Relaxed structures: F-43m AlAs(110) on Fd-3m MgAl2O4(110)

2 cells of AlAs(110) on 1 of MgAl2O4(110), with [001] along [1-10]; the film is strained by +0.6% and +0.6% in the plane and −0.3% along its normal. The learned potential PET-MAD placed the film on the substrate, for up to three pairs of terminations. DFT then relaxed up to 6 Å on each side of the interface, with the rest of the substrate held and the rest of the film rigid, and the same atoms of each slab alone.

The strained slab of F-43m AlAs(110) alone (18 Al and 18 As atoms), relaxed in r2SCAN+rVV10:
36
Lattice="5.7005 0 0 0 8.0617 0 0 0 30.24" pbc="T T F"
As 0.625 2.973 6.92
As 0.624 7.004 6.919
Al 1.783 0.957 7.597
Al 1.783 4.989 7.596
Al 5.072 2.973 9.038
Al 5.072 7.004 9.038
As 3.649 0.958 9.138
As 3.649 4.989 9.138
Al 2.195 0.958 11.142
As 0.763 2.974 11.103
Al 2.195 4.99 11.142
As 0.762 7.005 11.102
As 3.638 0.958 13.12
Al 5.055 2.973 13.12
As 3.638 4.989 13.12
Al 5.055 7.004 13.12
Al 2.205 0.958 15.118
As 0.788 2.973 15.118
Al 2.205 4.988 15.118
As 0.788 7.004 15.118
As 3.638 0.958 17.116
Al 5.055 2.973 17.116
As 3.638 4.989 17.116
Al 5.055 7.004 17.116
Al 2.19 0.96 19.092
As 0.76 2.975 19.131
Al 2.19 4.991 19.092
As 0.76 7.006 19.131
As 3.648 0.955 21.09
As 3.648 4.986 21.09
Al 5.069 2.97 21.198
Al 5.069 7.001 21.198
Al 1.778 0.958 22.631
Al 1.778 4.989 22.631
As 0.626 2.97 23.307
As 0.626 7.001 23.307
